Relaxed crystal structures

Ti2CSb (P63/mmc), relaxed in r2SCAN:
{"group": "P6_3/mmc", "cell": {"a": 3.239, "c": 13.143}, "sites": [["Ti", "4f", "1/3", "2/3", 0.5824], ["C", "2a", 0, 0, 0], ["Sb", "2c", "1/3", "2/3", 0.25]]}

NaTi2CO2 (P-3m1), relaxed in r2SCAN:
{"group": "P-3m1", "cell": {"a": 3.011, "c": 7.917}, "sites": [["C", "1a", 0, 0, 0], ["Ti", "2d", "1/3", "2/3", 0.1537], ["O", "2d", "2/3", "1/3", 0.3002], ["Na", "1b", 0, 0, 0.5]]}

KTi2CO2 (P-3m1), relaxed in r2SCAN:
{"group": "P-3m1", "cell": {"a": 3.045, "c": 8.619}, "sites": [["C", "1a", 0, 0, 0], ["Ti", "2d", "1/3", "2/3", 0.1407], ["O", "2d", "2/3", "1/3", 0.2734], ["K", "1b", 0, 0, 0.5]]}

Ti5Al2C3 (R-3m), relaxed in r2SCAN:
{"group": "R-3m", "cell": {"a": 3.064, "c": 48.531}, "sites": [["C", "3a", 0, 0, 0], ["Ti", "6c", 0, 0, 0.3097], ["Al", "6c", 0, 0, 0.4039], ["Ti", "6c", 0, 0, 0.2155], ["C", "6c", 0, 0, 0.14], ["Ti", "3b", 0, 0, 0.5]]}

Mg2Ti2CO3 (R-3m), relaxed in r2SCAN:
{"group": "R-3m", "cell": {"a": 3.001, "c": 29.761}, "sites": [["C", "3a", 0, 0, 0], ["Ti", "6c", 0, 0, 0.3719], ["O", "6c", 0, 0, 0.247], ["Mg", "6c", 0, 0, 0.126], ["O", "3b", 0, 0, 0.5]]}

Na2Ti5C3O4 (R-3m), relaxed in r2SCAN:
{"group": "R-3m", "cell": {"a": 3.022, "c": 54.916}, "sites": [["C", "3a", 0, 0, 0], ["Ti", "6c", 0, 0, 0.3555], ["O", "6c", 0, 0, 0.2901], ["Na", "6c", 0, 0, 0.072], ["O", "6c", 0, 0, 0.4341], ["Ti", "6c", 0, 0, 0.2114], ["C", "6c", 0, 0, 0.1434], ["Ti", "3b", 0, 0, 0.5]]}

Mg4Ti4C3O5 (R-3m), relaxed in r2SCAN:
{"group": "R-3m", "cell": {"a": 3.029, "c": 59.034}, "sites": [["C", "3a", 0, 0, 0], ["Ti", "6c", 0, 0, 0.313], ["C", "6c", 0, 0, 0.3765], ["Ti", "6c", 0, 0, 0.0611], ["O", "6c", 0, 0, 0.2479], ["Mg", "6c", 0, 0, 0.4387], ["O", "6c", 0, 0, 0.1258], ["Mg", "6c", 0, 0, 0.1871], ["O", "3b", 0, 0, 0.5]]}

Mg3Ti3C2O4 (P-3m1), relaxed in PBEsol:
{"group": "P-3m1", "cell": {"a": 3.012, "c": 14.737}, "sites": [["Ti", "1a", 0, 0, 0], ["C", "2d", "1/3", "2/3", 0.0865], ["Ti", "2d", "2/3", "1/3", 0.1594], ["O", "2c", 0, 0, 0.2552], ["Mg", "2d", "1/3", "2/3", 0.3355], ["O", "2d", "2/3", "1/3", 0.4178], ["Mg", "1b", 0, 0, 0.5]]}

Mg2Ti3C2O3 (R-3m), relaxed in PBEsol:
{"group": "R-3m", "cell": {"a": 3.018, "c": 36.9}, "sites": [["Ti", "3a", 0, 0, 0], ["C", "6c", 0, 0, 0.2988], ["Ti", "6c", 0, 0, 0.3969], ["O", "6c", 0, 0, 0.1018], ["Mg", "6c", 0, 0, 0.1995], ["O", "3b", 0, 0, 0.5]]}

Mg2Ti2CO3 (R-3m), relaxed in PBEsol:
{"group": "R-3m", "cell": {"a": 2.991, "c": 29.685}, "sites": [["C", "3a", 0, 0, 0], ["Ti", "6c", 0, 0, 0.3718], ["O", "6c", 0, 0, 0.2475], ["Mg", "6c", 0, 0, 0.1257], ["O", "3b", 0, 0, 0.5]]}

Mg2Ti4C3O3 (P-3m1), relaxed in PBEsol:
{"group": "P-3m1", "cell": {"a": 3.029, "c": 14.739}, "sites": [["C", "1a", 0, 0, 0], ["Ti", "2d", "1/3", "2/3", 0.0807], ["C", "2d", "2/3", "1/3", 0.1701], ["Ti", "2c", 0, 0, 0.242], ["O", "2d", "1/3", "2/3", 0.3379], ["Mg", "2d", "2/3", "1/3", 0.4179], ["O", "1b", 0, 0, 0.5]]}

Mg3Ti4C3O4 (R-3m), relaxed in PBEsol:
{"group": "R-3m", "cell": {"a": 3.024, "c": 51.523}, "sites": [["C", "3a", 0, 0, 0], ["Ti", "6c", 0, 0, 0.3564], ["C", "6c", 0, 0, 0.2846], ["Ti", "6c", 0, 0, 0.0693], ["O", "6c", 0, 0, 0.4301], ["Mg", "6c", 0, 0, 0.2137], ["O", "6c", 0, 0, 0.1432], ["Mg", "3b", 0, 0, 0.5]]}

Mg2Ti4C3O3 (P-3m1), relaxed in r2SCAN:
{"group": "P-3m1", "cell": {"a": 3.042, "c": 14.821}, "sites": [["C", "1a", 0, 0, 0], ["Ti", "2d", "1/3", "2/3", 0.0808], ["C", "2d", "2/3", "1/3", 0.1716], ["Ti", "2c", 0, 0, 0.2427], ["O", "2d", "1/3", "2/3", 0.3394], ["Mg", "2d", "2/3", "1/3", 0.4187], ["O", "1b", 0, 0, 0.5]]}

Mg2Ti4C3O3 (P-3m1), relaxed in r2SCAN:
{"group": "P-3m1", "cell": {"a": 3.042, "c": 29.637}, "sites": [["O", "1a", 0, 0, 0], ["Ti", "2d", "1/3", "2/3", 0.047], ["C", "2d", "2/3", "1/3", 0.0828], ["Ti", "2c", 0, 0, 0.1282], ["C", "2d", "1/3", "2/3", 0.1686], ["Ti", "2d", "2/3", "1/3", 0.2091], ["C", "2c", 0, 0, 0.2545], ["Ti", "2d", "1/3", "2/3", 0.2901], ["O", "2d", "2/3", "1/3", 0.3384], ["Mg", "2c", 0, 0, 0.378], ["O", "2d", "1/3", "2/3", 0.4187], ["Mg", "2d", "2/3", "1/3", 0.4594], ["O", "1b", 0, 0, 0.5]]}

Mg2Ti4C3O3 (C2/m), relaxed in r2SCAN:
{"group": "C2/m", "cell": {"a": 5.248, "b": 9.088, "c": 29.709, "beta": 89.98}, "sites": [["O", "2a", 0, 0, 0], ["C", "4g", 0, 0.3328, 0], ["Ti", "4i", 0.3411, 0, 0.0434], ["Ti", "8j", 0.3299, 0.3299, 0.0423], ["C", "4i", 0.6667, 0, 0.0842], ["C", "8j", 0.6673, 0.3331, 0.0842], ["Ti", "4i", -0.0087, 0, 0.1253], ["Ti", "8j", 0.0053, 0.3287, 0.1261], ["O", "4i", 0.3347, 0, 0.1685], ["C", "8j", 0.3337, 0.3332, 0.1679], ["Ti", "4i", 0.6741, 0, 0.2109], ["Ti", "8j", 0.6635, 0.33, 0.211], ["C", "4i", 0.0004, 0, 0.2534], ["C", "8j", 0.0004, 0.3333, 0.2534], ["Ti", "4i", 0.3335, 0, 0.2907], ["Ti", "8j", 0.3335, 0.3334, 0.2907], ["O", "4i", 0.6673, 0, 0.3386], ["O", "8j", 0.6666, 0.3331, 0.3386], ["Mg", "4i", 0.0003, 0, 0.3782], ["Mg", "8j", 0.0001, 0.3334, 0.3782], ["O", "4i", 0.3334, 0, 0.4188], ["O", "8j", 0.3334, 0.3333, 0.4188], ["Mg", "4i", 0.6668, 0, 0.4594], ["Mg", "8j", 0.6667, 0.3333, 0.4594], ["O", "2c", 0, 0, 0.5], ["O", "4h", 0, 0.3334, 0.5]]}
